Relaxed crystal structures

SmOCl (P4/nmm), relaxed in r2SCAN:
{"group": "P4/nmm", "origin": 2, "cell": {"a": 3.988, "c": 6.753}, "sites": [["Sm", "2c", 0.25, 0.25, 0.1717], ["O", "2a", 0.75, 0.25, 0], ["Cl", "2c", 0.25, 0.25, 0.6288]]}

Sm2O(O2)2 (P4/mbm), relaxed in r2SCAN:
{"group": "P4/mbm", "cell": {"a": 6.876, "c": 4.086}, "sites": [["Sm", "4h", 0.1763, 0.6763, 0.5], ["O", "2b", 0, 0, 0.5], ["O", "8k", 0.3693, 0.8693, 0.178]]}

Sm6O8(O2) (C2/m), relaxed in r2SCAN:
{"group": "C2/m", "cell": {"a": 13.758, "b": 3.723, "c": 9.154, "beta": 99.14}, "sites": [["Sm", "4i", 0.636, 0, 0.4878], ["Sm", "4i", 0.69, 0, 0.1386], ["Sm", "4i", 0.9565, 0, 0.2167], ["O", "4i", 0.1345, 0, 0.3047], ["O", "4i", 0.829, 0, 0.0201], ["O", "4i", 0.8109, 0, 0.3577], ["O", "4i", 0.4774, 0, 0.3575], ["O", "4i", 0.5107, 0, 0.0809]]}

Sm2O3 (R-3c), relaxed in r2SCAN:
{"group": "R-3c", "cell": {"a": 5.98, "c": 15.391}, "sites": [["Sm", "12c", 0, 0, 0.36], ["O", "18e", 0.2897, 0, 0.25]]}

Sm2O3 (R-3), relaxed in r2SCAN:
{"group": "R-3", "cell": {"a": 6.024, "c": 16.156}, "sites": [["Sm", "3a", 0, 0, 0], ["Sm", "3b", 0, 0, 0.5], ["Sm", "6c", 0, 0, 0.2051], ["O", "18f", 0.2809, 0.9806, 0.0972]]}

Sm2O3 (P6322), relaxed in r2SCAN:
{"group": "P6_322", "cell": {"a": 5.78, "c": 5.786}, "sites": [["Sm", "2b", 0, 0, 0.25], ["Sm", "2c", "1/3", "2/3", 0.25], ["O", "6g", 0.3166, 0, 0]]}

Sm2O3 (P63), relaxed in r2SCAN:
{"group": "P6_3", "cell": {"a": 5.795, "c": 5.821}, "sites": [["Sm", "2a", 0, 0, 0.25], ["Sm", "2b", "1/3", "2/3", 0.2116], ["O", "6c", 0.3115, 0.9935, -0.0055]]}

Sm2O3 (C2/m), relaxed in PBEsol:
{"group": "C2/m", "cell": {"a": 14.116, "b": 3.597, "c": 8.801, "beta": 99.86}, "sites": [["Sm", "4i", 0.6348, 0, 0.4877], ["Sm", "4i", 0.6901, 0, 0.1376], ["Sm", "4i", 0.9663, 0, 0.1883], ["O", "4i", 0.1292, 0, 0.2852], ["O", "4i", 0.8247, 0, 0.0274], ["O", "4i", 0.7965, 0, 0.3739], ["O", "4i", 0.4735, 0, 0.3445], ["O", "2b", 0, 0.5, 0]]}
